Relaxed point defects in ZrCu4Te4 (P-43m)

Each is one defect in a periodic cell, named by the atoms that it adds and removes. Nearby atoms may have rearranged, and its site needn't be the most stable one. Unless it was free, the lattice is the bulk crystal's, which may come from another functional.

One Te vacancy (Cu24Te23Zr6, charge +2), loosely relaxed in r2SCAN+rVV10:
53
Lattice="-6.0447 -6.0447 6.0447 -6.0447 6.0447 6.0447 -6.0447 0 -12.0893" pbc="T T T"
Cu -9.094 3.026 -9.032
Cu -6.392 -0.347 -8.845
Te -7.651 1.522 -7.613
Cu -9.094 -0.033 -6.014
Zr -6.087 -0.043 -5.992
Zr -11.982 -5.93 -5.927
Te -7.705 -1.682 -4.487
Te -10.517 1.567 -4.488
Te -4.531 1.517 -4.435
Cu -6.139 -0.094 -2.98
Cu -12.045 -0.044 -3.049
Cu -9.071 3.009 -3.015
Cu -7.825 -1.744 -1.783
Te -7.723 -4.505 -1.691
Te -10.517 -1.686 -1.666
Te -4.453 -1.565 -1.579
Te -13.645 1.524 -1.637
Te -7.588 1.585 -1.56
Te -10.561 4.452 -1.578
Cu -14.861 -0.363 -0.373
Cu -6.16 -2.987 -0.129
Cu -9.006 -0.1 -0.097
Cu -9.108 -6.016 -0.008
Cu -12.065 -3.058 -0.022
Zr -12.042 -0.042 -0.04
Zr -6.049 -0.018 0.015
Cu -3.022 0.003 0.002
Cu -12.101 2.982 0.012
Cu -6.017 3.042 0.006
Te -13.66 -1.6 1.528
Te -10.47 1.507 1.503
Te -7.642 4.487 1.53
Te -7.605 -1.588 1.603
Te -4.47 1.563 1.564
Cu -9.091 -3.062 3.031
Cu -12.084 0.017 2.984
Cu -6.034 0.011 3.03
Cu -9.087 3.006 2.982
Te -10.528 -1.557 4.449
Te -4.622 4.502 4.423
Te -7.627 -4.606 4.458
Te -4.487 -1.593 4.463
Te -7.614 1.571 4.463
Cu -6.376 -2.809 5.727
Zr -12.146 0.011 5.985
Cu -9.085 0.01 6.017
Cu -6.027 3.017 6.014
Zr -6.054 0.017 6.053
Te -10.58 1.599 7.531
Te -7.621 4.45 7.473
Te -7.649 -1.579 7.6
Cu -12.124 0.017 9
Cu -9.083 2.995 9.013

One Te vacancy (Cu24Te23Zr6, charge -2, atomic moments summing to 1.2 μB), loosely relaxed in r2SCAN+rVV10:
53
Lattice="-6.0447 -6.0447 6.0447 -6.0447 6.0447 6.0447 -6.0447 0 -12.0893" pbc="T T T"
Te -7.578 -1.536 -10.528
Cu -9.012 -2.976 -9.057
Cu -5.919 0.131 -9.104
Te -10.496 -1.57 -7.551
Te -7.549 1.564 -7.607
Zr -12.07 0.02 -6.005
Cu -9.027 0.012 -6.004
Zr -6.048 -0.012 -5.998
Cu -12.082 3.074 -6.046
Zr -11.907 -5.861 -5.853
Cu -11.967 -3.051 -5.922
Te -13.602 -1.574 -4.452
Te -10.499 1.593 -4.463
Cu -10.466 -4.41 -4.427
Te -7.636 -1.614 -4.443
Cu -12.046 0.012 -2.986
Cu -6.052 -0.02 -3.022
Cu -9.037 3.043 -2.992
Cu -15.092 -2.971 -2.931
Te -7.635 -4.418 -1.611
Te -10.47 -1.611 -1.61
Te -4.453 -1.532 -1.553
Te -7.573 1.579 -1.556
Te -10.505 4.545 -1.591
Te -16.571 -1.524 -1.53
Te -13.651 1.571 -1.526
Cu -9.044 -5.999 -0.023
Cu -12.055 -2.995 0.007
Cu -6.039 -3.009 -0.024
Zr -12.054 -0.02 -0.011
Cu -9.048 -0.023 -0.036
Zr -6.013 0.023 0.036
Cu -2.974 0.016 0.014
Cu -12.067 3.055 -0.008
Cu -6.011 3.052 0.018
Cu -15.141 0.138 0.125
Te -10.483 1.574 1.543
Te -10.504 -4.471 1.592
Te -13.656 -1.514 1.578
Te -7.582 -1.545 1.58
Te -4.439 1.588 1.594
Te -7.599 4.51 1.573
Cu -12.085 0.048 3.03
Cu -9.058 3.036 3.034
Cu -9.016 -3.015 3.076
Cu -6.002 0.009 3.059
Te -7.575 -4.489 4.509
Te -10.505 -1.522 4.481
Te -7.591 1.576 4.493
Zr -12.099 0.05 6.048
Cu -9.042 0.008 6.085
Te -10.511 1.585 7.631
Cu -12.083 0.006 9.107

One Te vacancy (Cu24Te23Zr6, charge +1, atomic moments summing to 0.5 μB), loosely relaxed in r2SCAN+rVV10:
53
Lattice="-6.0447 -6.0447 6.0447 -6.0447 6.0447 6.0447 -6.0447 0 -12.0893" pbc="T T T"
Cu -9.086 3.014 -9.044
Cu -6.335 -0.299 -8.866
Te -7.64 1.523 -7.612
Cu -3.063 0.021 -6.059
Zr -12.07 -6.013 -5.995
Zr -6.09 -0.051 -6
Cu -9.092 -0.022 -6.016
Te -7.709 -1.687 -4.492
Te -10.519 1.572 -4.49
Te -4.535 1.51 -4.444
Cu -12.047 -0.036 -3.05
Cu -6.148 -0.099 -2.984
Cu -9.067 3.019 -3.024
Cu -7.816 -1.767 -1.782
Te -7.722 -4.508 -1.693
Te -10.517 -1.688 -1.671
Te -4.459 -1.563 -1.58
Te -13.638 1.526 -1.623
Te -7.592 1.588 -1.567
Te -10.551 4.452 -1.573
Cu -14.886 -0.297 -0.311
Cu -6.157 -2.991 -0.126
Cu -9.005 -0.108 -0.107
Cu -12.066 -3.061 -0.023
Zr -12.044 -0.048 -0.043
Zr -6.051 -0.017 0.006
Cu -3.024 0.002 0.002
Cu -12.095 2.98 0.006
Cu -6.021 3.042 -0.002
Te -13.647 -1.595 1.528
Te -10.47 1.504 1.5
Te -7.64 4.485 1.53
Te -7.602 -1.578 1.598
Te -4.473 1.56 1.552
Cu -9.106 -3.053 3.009
Cu -12.079 0.013 2.982
Cu -6.03 0.016 3.027
Cu -9.091 3.006 2.981
Te -4.564 4.488 4.416
Te -7.64 -4.544 4.452
Te -10.528 -1.551 4.453
Te -4.486 -1.584 4.466
Te -7.619 1.573 4.458
Cu -6.316 -2.822 5.788
Zr -12.151 0.009 5.987
Cu -9.085 0.013 6.023
Zr -6.059 0.016 6.049
Cu -6.032 3.019 6.014
Te -10.59 1.591 7.536
Te -7.646 4.428 7.532
Te -7.648 -1.571 7.602
Cu -12.127 0.014 9.016
Cu -9.099 2.977 9.034

One Te vacancy (Cu24Te23Zr6, charge -1, atomic moments summing to 0.6 μB), loosely relaxed in r2SCAN+rVV10:
53
Lattice="-6.0447 -6.0447 6.0447 -6.0447 6.0447 6.0447 -6.0447 0 -12.0893" pbc="T T T"
Te -7.582 -1.55 -10.518
Cu -9.029 -2.991 -9.065
Cu -5.998 0.16 -9.094
Te -7.58 1.581 -7.582
Te -10.478 -1.585 -7.534
Zr -12.057 0.013 -5.994
Cu -9.022 0.006 -5.986
Zr -6.044 0.003 -5.992
Cu -12.076 3.062 -6.045
Zr -11.917 -5.965 -5.876
Cu -12.015 -3.02 -5.935
Te -10.495 1.593 -4.457
Cu -10.469 -4.464 -4.44
Te -13.603 -1.563 -4.434
Te -7.621 -1.613 -4.439
Cu -15.092 -2.992 -2.964
Cu -12.024 0.004 -2.978
Cu -6.054 -0.009 -3.015
Cu -9.03 3.049 -2.987
Te -7.629 -4.406 -1.613
Te -16.572 -1.55 -1.559
Te -10.464 -1.62 -1.599
Te -4.441 -1.522 -1.556
Te -13.626 1.585 -1.554
Te -10.508 4.585 -1.626
Te -7.578 1.583 -1.547
Cu -9.044 -5.972 -0.028
Cu -12.071 -2.976 0.017
Cu -6.033 -3.002 -0.027
Zr -12.042 -0.005 -0.009
Cu -9.046 -0.026 -0.029
Zr -6.021 0.02 0.033
Cu -2.974 0.012 0.036
Cu -15.137 0.155 0.036
Cu -6.014 3.049 0.03
Cu -12.059 3.069 -0.016
Te -10.476 1.585 1.542
Te -10.512 -4.453 1.599
Te -7.575 -1.555 1.592
Te -13.691 -1.475 1.565
Te -4.441 1.57 1.599
Te -7.611 4.525 1.575
Cu -12.086 0.063 3.03
Cu -9.043 3.032 3.044
Cu -9.008 -3.041 3.086
Cu -5.995 -0.011 3.068
Te -10.503 -1.531 4.481
Te -7.577 1.567 4.503
Te -7.533 -4.482 4.561
Zr -12.101 0.048 6.04
Cu -9.041 0.008 6.078
Te -10.51 1.579 7.625
Cu -12.074 0.011 9.103

One Te vacancy (Cu24Te23Zr6, charge -3, atomic moments summing to 0.6 μB), loosely relaxed in r2SCAN+rVV10:
53
Lattice="-6.0447 -6.0447 6.0447 -6.0447 6.0447 6.0447 -6.0447 0 -12.0893" pbc="T T T"
Cu -5.941 0.254 -9.129
Cu -8.998 -2.98 -9.033
Te -10.491 -1.568 -7.551
Te -7.56 1.571 -7.579
Zr -12.066 0.013 -6.007
Cu -9.026 0.012 -5.99
Zr -6.06 -0.018 -5.972
Cu -11.957 -3.066 -5.894
Zr -11.848 -5.884 -5.804
Te -13.604 -1.567 -4.451
Te -10.493 1.589 -4.462
Te -13.636 4.486 -4.487
Cu -10.448 -4.381 -4.424
Te -7.651 -1.634 -4.431
Cu -12.025 0.012 -2.993
Cu -6.058 -0.03 -3.017
Cu -9.04 3.071 -2.994
Cu -15.081 -2.973 -2.934
Te -7.627 -4.432 -1.613
Te -10.459 -1.637 -1.621
Te -4.458 -1.534 -1.553
Te -7.578 1.582 -1.562
Te -10.538 4.592 -1.631
Te -13.621 1.562 -1.535
Cu -9.052 -6.005 -0.026
Cu -12.056 -2.997 0.032
Cu -6.042 -3.012 -0.022
Zr -12.031 -0.032 -0.03
Cu -9.043 -0.037 -0.041
Zr -6.018 0.021 0.035
Cu -2.971 -0.005 0.025
Cu -6.012 3.048 0.013
Cu -12.06 3.065 -0.016
Cu -15.163 0.239 0.107
Te -13.686 -1.477 1.548
Te -10.477 1.58 1.53
Te -10.496 -4.473 1.606
Te -7.583 -1.553 1.583
Te -4.437 1.582 1.584
Te -7.607 4.509 1.56
Cu -12.081 0.042 3.011
Cu -9.058 3.037 3.033
Cu -8.993 -3.035 3.109
Cu -5.996 0.004 3.058
Te -7.549 -4.506 4.544
Te -10.512 -1.528 4.474
Te -7.608 1.55 4.481
Te -4.513 4.481 4.487
Zr -12.094 0.045 6.046
Cu -6.068 3.055 6.033
Cu -9.048 0.007 6.089
Te -10.518 1.585 7.64
Cu -12.093 -0.006 9.104

One Cu vacancy (Cu23Te24Zr6, charge -1), loosely relaxed in r2SCAN+rVV10:
53
Lattice="-6.0447 -6.0447 6.0447 -6.0447 6.0447 6.0447 -6.0447 0 -12.0893" pbc="T T T"
Te -7.605 -1.56 -10.516
Cu -6.018 0.027 -9.077
Cu -9.077 3.016 -9.05
Te -7.612 1.551 -7.611
Zr -12.075 -6.029 -6.02
Cu -12.061 -3.028 -6.02
Cu -9.061 -0.017 -6.028
Zr -6.074 -0.03 -6.02
Te -10.526 1.558 -4.485
Te -10.485 -4.449 -4.448
Te -7.653 -1.597 -4.443
Cu -12.066 -0.026 -3.017
Cu -6.061 -0.021 -3.039
Cu -15.114 3.013 -3.015
Cu -9.076 3.025 -3.015
Te -7.651 -4.446 -1.606
Te -10.48 -1.599 -1.61
Te -4.476 -1.556 -1.576
Te -16.562 -1.544 -1.569
Te -13.642 1.551 -1.571
Te -7.6 1.559 -1.576
Te -10.535 4.477 -1.564
Cu -9.061 -6.027 -0.03
Cu -12.063 -3.018 -0.035
Cu -6.066 -3.026 -0.038
Cu -15.117 0.021 0.024
Zr -12.076 -0.031 -0.012
Cu -9.07 -0.018 -0.033
Zr -6.053 -0.01 0.001
Cu -3.014 0.002 -0.014
Cu -12.112 3.029 0.03
Cu -6.037 3.029 -0.015
Te -10.526 -4.494 1.559
Te -13.647 -1.579 1.561
Te -7.614 -1.571 1.565
Te -10.515 1.547 1.551
Te -4.474 1.561 1.553
Te -7.615 4.481 1.56
Cu -9.08 -3.033 3.032
Cu -12.117 0.03 3.027
Cu -6.04 -0.002 3.014
Cu -9.075 3.015 3.018
Te -7.593 -4.473 4.479
Te -4.48 -1.557 4.474
Te -10.529 -1.544 4.462
Te -7.604 1.561 4.471
Zr -12.118 0.015 6.03
Cu -9.07 0.003 6.041
Cu -6.038 3.029 6.034
Zr -6.054 -0.01 6.053
Te -7.618 -1.569 7.613
Te -10.53 1.572 7.594
Cu -12.086 0.004 9.059

One interstitial Te atom (Cu24Te25Zr6, charge -2), loosely relaxed in r2SCAN+rVV10:
55
Lattice="-6.0447 -6.0447 6.0447 -6.0447 6.0447 6.0447 -6.0447 0 -12.0893" pbc="T T T"
Cu -8.949 2.883 -8.961
Cu -5.992 -0.183 -8.862
Te -7.575 1.378 -7.452
Te -10.386 4.4 -7.527
Te -9.919 -2.21 -6.714
Zr -11.841 -0.244 -6.229
Cu -11.988 2.967 -5.963
Zr -11.95 5.913 -5.872
Zr -5.93 -0.108 -5.842
Cu -12.019 -3.238 -5.642
Cu -8.871 -0.129 -5.603
Te -13.581 -1.55 -4.434
Te -10.479 1.517 -4.447
Te -13.536 4.311 -4.299
Te -10.368 -4.759 -4.152
Cu -10.316 -1.892 -4.159
Te -7.335 -1.697 -4.13
Cu -11.948 -0.107 -3.059
Cu -9.001 2.95 -2.963
Cu -5.896 0.031 -2.848
Te -10.44 -1.72 -1.572
Te -13.513 1.441 -1.576
Te -7.538 -4.512 -1.525
Te -7.497 1.534 -1.485
Te -4.408 -1.542 -1.383
Te -10.405 4.379 -1.397
Cu -9.074 0.037 -0.13
Zr -11.993 -0.103 0.03
Cu -6.064 3.111 -0.039
Cu -12.017 -3.134 0.055
Cu -5.954 -3.096 0.065
Cu -14.977 -0.067 0.067
Cu -2.816 -0.067 0.052
Cu -12.026 2.93 0.091
Zr -5.965 0.054 0.377
Te -4.069 1.982 1.08
Te -7.914 -1.794 1.203
Cu -4.018 -1.983 1.335
Te -13.543 -1.647 1.634
Te -10.435 1.506 1.597
Te -10.411 -4.509 1.713
Te -7.537 4.484 1.675
Te -5.122 -0.43 3.051
Cu -12.044 0.009 3.058
Cu -9.047 3.018 3.101
Cu -8.839 -3.016 3.201
Cu -7.582 -0.862 3.699
Te -10.492 -1.532 4.434
Te -7.372 -4.565 4.565
Te -7.645 1.663 4.686
Cu -8.94 -0.075 6.023
Cu -15.008 0.008 6.143
Zr -12.005 -0.016 6.125
Te -10.336 1.467 7.727
Cu -11.923 -0.073 9.159

One interstitial Te atom (Cu24Te25Zr6, charge -1, atomic moments summing to 0.6 μB), loosely relaxed in r2SCAN+rVV10:
55
Lattice="-6.0447 -6.0447 6.0447 -6.0447 6.0447 6.0447 -6.0447 0 -12.0893" pbc="T T T"
Cu -8.908 2.89 -8.97
Cu -5.992 -0.2 -8.859
Te -10.39 4.381 -7.549
Te -7.559 1.37 -7.438
Te -10.001 -2.231 -6.821
Zr -11.907 -0.235 -6.22
Cu -11.973 2.906 -6.036
Zr -11.938 5.899 -5.875
Zr -5.935 -0.125 -5.82
Cu -8.901 -0.173 -5.667
Cu -12.026 -3.235 -5.619
Te -10.487 1.47 -4.474
Te -13.588 -1.54 -4.429
Te -13.49 4.256 -4.351
Te -10.376 -4.744 -4.154
Cu -10.242 -1.898 -4.173
Te -7.398 -1.724 -4.14
Cu -11.94 -0.13 -3.036
Cu -9.034 2.927 -2.957
Cu -5.957 0.023 -2.841
Te -10.447 -1.748 -1.554
Te -13.519 1.429 -1.57
Te -7.561 -4.507 -1.501
Te -7.537 1.504 -1.458
Te -4.428 -1.539 -1.418
Te -10.419 4.361 -1.38
Cu -9.085 -0.01 -0.098
Zr -12.017 -0.131 0.042
Cu -2.827 -0.053 0.016
Cu -6.117 3.107 -0.028
Cu -12.01 -3.16 0.095
Cu -5.958 -3.089 0.063
Cu -14.993 -0.072 0.063
Cu -12.057 2.908 0.102
Zr -5.966 0.019 0.361
Te -4.119 1.98 1.093
Cu -3.978 -1.993 1.238
Te -7.883 -1.812 1.266
Te -13.576 -1.672 1.64
Te -10.466 1.475 1.611
Te -7.56 4.482 1.705
Te -10.429 -4.522 1.754
Te -4.673 -0.303 3.08
Cu -12.092 -0.006 3.072
Cu -9.08 2.997 3.085
Cu -8.762 -2.872 3.339
Cu -7.168 -0.461 3.264
Te -10.531 -1.526 4.49
Te -7.383 -4.551 4.602
Te -7.712 1.599 4.675
Cu -9.033 -0.035 6.138
Cu -15.032 0.009 6.172
Zr -12.038 -0.003 6.162
Te -10.398 1.501 7.789
Cu -11.958 -0.081 9.197

One interstitial Te atom (Cu24Te25Zr6, charge -3, atomic moments summing to 0.6 μB), loosely relaxed in r2SCAN+rVV10:
55
Lattice="-6.0447 -6.0447 6.0447 -6.0447 6.0447 6.0447 -6.0447 0 -12.0893" pbc="T T T"
Cu -8.992 2.835 -9.01
Cu -5.988 -0.185 -8.863
Te -7.575 1.384 -7.464
Te -10.379 4.365 -7.517
Te -9.946 -2.218 -6.765
Cu -11.993 2.947 -5.954
Zr -11.95 5.897 -5.872
Zr -5.938 -0.101 -5.843
Cu -12.051 -3.247 -5.693
Cu -8.883 -0.149 -5.641
Te -10.469 1.497 -4.456
Te -13.573 -1.562 -4.39
Te -13.537 4.306 -4.291
Te -10.379 -4.745 -4.16
Cu -10.35 -1.901 -4.196
Te -7.352 -1.698 -4.148
Cu -11.939 -0.108 -3.04
Cu -9.015 2.937 -2.961
Cu -5.91 0.031 -2.863
Te -10.438 -1.724 -1.572
Te -13.508 1.436 -1.564
Te -7.537 -4.493 -1.505
Te -7.512 1.518 -1.48
Te -4.425 -1.539 -1.416
Te -10.401 4.381 -1.384
Cu -9.075 0.02 -0.116
Cu -6.105 3.12 -0.052
Cu -2.803 -0.123 0.033
Cu -12.009 -3.14 0.055
Cu -5.933 -3.071 0.082
Cu -14.978 -0.069 0.075
Zr -11.977 -0.107 0.054
Cu -12.026 2.924 0.104
Zr -5.931 0.055 0.385
Te -4.003 2.026 0.93
Te -7.892 -1.783 1.233
Cu -4.05 -1.947 1.408
Te -13.544 -1.652 1.641
Te -10.426 1.508 1.613
Te -10.406 -4.505 1.717
Te -7.526 4.481 1.678
Te -5.061 -0.251 3.064
Cu -12.063 0.022 3.068
Cu -9.038 3.028 3.099
Cu -8.808 -2.977 3.26
Cu -7.51 -0.865 3.703
Te -10.515 -1.521 4.433
Te -7.372 -4.611 4.546
Te -7.687 1.678 4.723
Zr -5.854 -0.265 5.831
Cu -8.943 -0.115 6.038
Zr -11.991 0.002 6.135
Cu -15.006 0.008 6.154
Te -10.333 1.479 7.758
Cu -11.9 -0.101 9.165

One interstitial Zr atom (Cu24Te24Zr7, charge +4), loosely relaxed in r2SCAN+rVV10:
55
Lattice="-6.0447 -6.0447 6.0447 -6.0447 6.0447 6.0447 -6.0447 0 -12.0893" pbc="T T T"
Cu -9.07 3.017 -9.058
Cu -6.198 -0.173 -8.946
Te -7.633 1.558 -7.58
Cu -12.055 3.028 -6.074
Zr -9.074 -3.028 -6.045
Cu -9.065 -0.055 -6.048
Zr -6.015 0.032 -6.034
Te -10.499 1.553 -4.51
Te -10.599 -4.57 -4.288
Te -7.555 -1.495 -4.271
Cu -11.947 -0.162 -3.135
Cu -9.084 3.017 -3.011
Cu -9.078 -3.042 -2.944
Cu -5.891 0.167 -2.927
Te -13.583 1.487 -1.753
Te -16.545 -1.548 -1.577
Te -4.451 -1.536 -1.567
Te -7.605 1.598 -1.565
Te -7.607 -4.492 -1.541
Te -10.522 -1.57 -1.506
Te -10.527 4.444 -1.523
Cu -12.121 -3.009 0.028
Cu -6.036 -3.003 -0.011
Cu -15.116 0.018 0.001
Cu -9.053 0.04 -0.013
Zr -6.051 0 0.003
Cu -3.031 0.038 -0.001
Cu -12.109 3.01 0.036
Cu -6.034 3.045 -0.011
Cu -9.06 6.037 0.026
Zr -12.081 -0.014 0.07
Te -10.496 -4.442 1.53
Te -4.475 1.597 1.55
Te -13.688 -1.554 1.582
Te -7.633 -1.546 1.555
Te -10.514 1.559 1.585
Te -7.609 4.474 1.582
Cu -6.181 0.155 2.92
Cu -9.062 -3.004 3.02
Cu -12.096 0.009 3.044
Cu -9.079 3.036 3.034
Te -4.532 -1.487 4.271
Te -7.609 -4.48 4.452
Te -10.519 -1.553 4.455
Te -7.623 1.598 4.5
Cu -6.027 -3.034 6.009
Cu -9.07 -0.003 6.013
Zr -6.079 6.028 5.994
Zr -12.097 -0.034 6.052
Zr -6.089 0.025 6.054
Te -7.613 4.466 7.549
Te -7.613 -1.604 7.577
Te -10.521 1.549 7.576
Cu -12.08 0.007 9.043
Cu -9.068 3.005 8.997

One interstitial Zr atom (Cu24Te24Zr7, charge +3, atomic moments summing to 0.7 μB), loosely relaxed in r2SCAN+rVV10:
55
Lattice="-6.0447 -6.0447 6.0447 -6.0447 6.0447 6.0447 -6.0447 0 -12.0893" pbc="T T T"
Cu -9.072 3.02 -9.056
Cu -6.206 -0.178 -8.947
Te -7.644 1.552 -7.58
Cu -12.058 3.025 -6.07
Zr -9.069 -3.024 -6.045
Cu -9.065 -0.068 -6.048
Zr -6.01 0.029 -6.039
Te -10.486 1.547 -4.516
Te -10.629 -4.605 -4.291
Te -7.516 -1.463 -4.257
Cu -11.937 -0.167 -3.136
Cu -9.085 -3.04 -2.994
Cu -9.083 3.017 -3.014
Cu -5.873 0.179 -2.925
Te -13.55 1.449 -1.758
Te -7.608 -4.48 -1.561
Te -16.545 -1.545 -1.57
Te -4.446 -1.533 -1.559
Te -7.595 1.605 -1.565
Te -10.508 -1.584 -1.515
Te -10.531 4.436 -1.525
Cu -12.119 -3.014 0.02
Cu -6.037 -3.003 -0.011
Cu -15.111 0.028 -0.001
Cu -9.047 0.036 -0.016
Zr -6.051 0.004 0.006
Cu -3.035 0.037 0.01
Cu -12.121 3.008 0.034
Cu -6.036 3.055 -0.007
Cu -9.053 6.038 0.003
Zr -12.064 -0.03 0.066
Te -10.48 -4.436 1.519
Te -13.688 -1.556 1.574
Te -7.637 -1.55 1.554
Te -10.514 1.565 1.569
Te -4.488 1.602 1.555
Te -7.614 4.483 1.584
Cu -6.202 0.165 2.922
Cu -9.06 -3.005 3.028
Cu -12.092 0.012 3.036
Cu -9.087 3.04 3.028
Te -4.574 -1.461 4.268
Te -7.611 -4.476 4.466
Te -10.519 -1.55 4.456
Te -7.642 1.605 4.508
Cu -6.013 -3.038 6.013
Cu -9.077 -0.005 6.028
Zr -6.089 6.01 5.995
Zr -12.098 -0.015 6.05
Zr -6.094 0.027 6.061
Te -7.608 -1.614 7.576
Te -10.52 1.56 7.591
Te -7.629 4.448 7.562
Cu -12.081 0.012 9.048
Cu -9.068 3.003 9.047

Te in place of one Cu atom (Cu23Te25Zr6, charge +3), loosely relaxed in r2SCAN+rVV10:
54
Lattice="-6.0447 -6.0447 6.0447 -6.0447 6.0447 6.0447 -6.0447 0 -12.0893" pbc="T T T"
Cu -9.1 -2.996 -9.032
Cu -6.146 -0.052 -8.989
Te -7.667 1.58 -7.591
Cu -9.13 0.043 -6.037
Zr -6.11 0.049 -5.973
Cu -3.084 -0.043 -5.96
Cu -12.101 3.06 -6.025
Te -10.545 1.598 -4.467
Te -10.879 -4.298 -4.271
Te -7.755 -1.321 -4.284
Cu -12.007 -0.1 -3.078
Cu -5.984 0.068 -2.948
Cu -9.145 3.048 -2.936
Te -13.603 1.485 -1.742
Te -10.481 -1.581 -1.581
Te -7.61 1.588 -1.558
Te -4.466 -1.532 -1.541
Te -10.607 4.455 -1.48
Te -7.767 -4.341 -1.3
Cu -12.009 -3.043 -0.076
Cu -15.013 -0.085 -0.068
Cu -9.021 -0.067 -0.052
Zr -12.081 -0.017 0.014
Zr -6.048 0.04 0.049
Cu -3.047 0.04 0.016
Zr -0.066 0.032 0.031
Cu -6.05 3.06 -0.008
Cu -5.994 -2.967 0.059
Cu -12.175 3.013 0.073
Te -13.629 -1.752 1.534
Te -10.382 1.512 1.537
Te -10.519 -4.46 1.594
Te -1.604 -1.559 1.57
Te -7.602 -1.54 1.604
Te -4.474 1.619 1.565
Te -7.608 4.482 1.599
Te -13.888 1.669 1.679
Cu -6.026 0.042 3.028
Cu -12.183 0.059 3.023
Cu -9.094 3.054 3.047
Cu -9.103 -2.964 3.052
Te -7.646 -4.461 4.469
Te -10.569 -1.482 4.45
Te -4.497 -1.536 4.49
Te -7.592 1.616 4.463
Cu -6.128 -2.963 6
Cu -9.087 0.078 6.006
Zr -12.115 0.012 6.107
Zr -6.091 0.043 6.05
Te -7.676 -1.527 7.594
Te -10.526 1.577 7.626
Cu -9.105 -2.972 9.099
Cu -12.109 0.045 9.09
Te -10.554 -1.508 10.547

Te in place of one Cu atom (Cu23Te25Zr6, charge +1), loosely relaxed in r2SCAN+rVV10:
54
Lattice="-6.0447 -6.0447 6.0447 -6.0447 6.0447 6.0447 -6.0447 0 -12.0893" pbc="T T T"
Cu -6.128 -0.011 -9.022
Te -7.636 1.592 -7.569
Cu -9.057 -0.017 -6.068
Zr -6.044 0.013 -6.005
Te -10.466 1.588 -4.558
Te -7.626 -1.567 -4.473
Te -13.664 -1.505 -4.465
Te -10.922 -4.164 -4.182
Cu -11.99 0.007 -3.09
Cu -15.073 -2.996 -3.027
Cu -9.069 -3.001 -2.984
Cu -6.064 -0.008 -2.996
Cu -9.103 3.034 -3.007
Te -13.25 1.891 -1.88
Te -7.601 -4.477 -1.58
Te -4.476 -1.575 -1.588
Te -10.506 4.544 -1.581
Te -10.541 -1.489 -1.506
Te -7.652 1.526 -1.522
Cu -9.055 -6.016 -0.021
Cu -12.002 -3.052 -0.027
Cu -6.037 -3.027 -0.012
Zr -17.941 -0.013 0.007
Zr -12.303 0.028 -0.008
Zr -6.048 -0.039 0.01
Cu -2.998 -0.006 -0.049
Cu -6.04 2.997 -0.004
Cu -12.025 3.09 0.029
Te -15.115 -0.118 0.099
Cu -9.086 -0.01 0.053
Te -1.548 -1.51 1.498
Te -10.577 1.529 1.53
Te -4.43 1.534 1.522
Te -7.68 4.463 1.512
Te -10.491 -4.504 1.606
Te -7.607 -1.59 1.58
Te -13.237 -1.87 1.882
Cu -3.041 -3.014 2.992
Cu -6.024 -0.005 2.995
Cu -9.123 2.995 2.98
Cu -9.019 -3.053 3.066
Cu -12.01 0.026 3.085
Te -4.889 4.189 4.149
Te -7.642 1.543 4.427
Te -7.551 -4.514 4.512
Te -10.456 -1.581 4.526
Te -4.467 -1.561 4.463
Cu -6.096 -2.959 6.007
Zr -6.057 0.016 6.015
Cu -6.123 2.987 6.048
Zr -12.099 -0.032 6.05
Cu -9.07 0.026 6.051
Te -10.53 1.56 7.605
Cu -12.167 0.031 9.004

Te in place of one Zr atom (Cu24Te25Zr5, charge -2), loosely relaxed in r2SCAN+rVV10:
54
Lattice="-6.0447 -6.0447 6.0447 -6.0447 6.0447 6.0447 -6.0447 0 -12.0893" pbc="T T T"
Te -7.607 -1.565 -10.217
Cu -9.029 2.964 -9.101
Cu -5.977 0.031 -9.006
Te -10.496 -1.523 -7.605
Te -7.557 1.58 -7.595
Cu -9.045 0.022 -6.057
Cu -12.033 -2.938 -5.997
Zr -12.09 -0.006 -6.024
Zr -6.066 -0.037 -6.029
Cu -12.006 2.947 -5.976
Te -10.662 -4.618 -4.622
Te -7.646 -1.593 -4.46
Te -13.638 -1.531 -4.44
Te -10.475 1.53 -4.446
Cu -9.257 -3.179 -3.187
Cu -12.069 0.014 -2.992
Cu -6.075 -0.02 -3.034
Cu -15.162 2.945 -2.96
Cu -9.066 3.05 -3.015
Te -7.65 -4.456 -1.599
Te -10.49 -1.58 -1.583
Te -4.512 -1.557 -1.574
Te -7.597 1.576 -1.585
Te -16.266 -1.546 -1.543
Te -13.599 1.583 -1.518
Te -10.487 4.484 -1.532
Cu -9.062 -6.033 -0.009
Cu -12.068 -3.013 0.012
Cu -6.098 -3.01 -0.035
Zr -12.066 -0.027 0.017
Cu -9.059 0.006 -0.029
Zr -6.06 0.005 0.004
Cu -3.104 0.089 0.041
Cu -12.054 3.029 0.039
Cu -6.034 3.041 -0.027
Cu -15.03 0.046 0.064
Te -7.602 4.482 1.544
Te -10.539 -4.502 1.557
Te -13.611 -1.558 1.609
Te -7.627 -1.544 1.558
Te -10.498 1.558 1.575
Te -4.512 1.589 1.571
Cu -9.133 -3.007 2.969
Cu -12.089 0.031 3.031
Cu -6.039 -0.005 3.025
Cu -9.063 3.03 3.034
Te -7.597 -4.174 4.491
Te -10.524 -1.526 4.471
Te -7.604 1.547 4.484
Te -6.822 5.266 5.29
Zr -12.12 0.027 6.031
Cu -9.069 0.004 6.067
Te -10.536 1.603 7.569
Cu -12.008 0.048 8.995
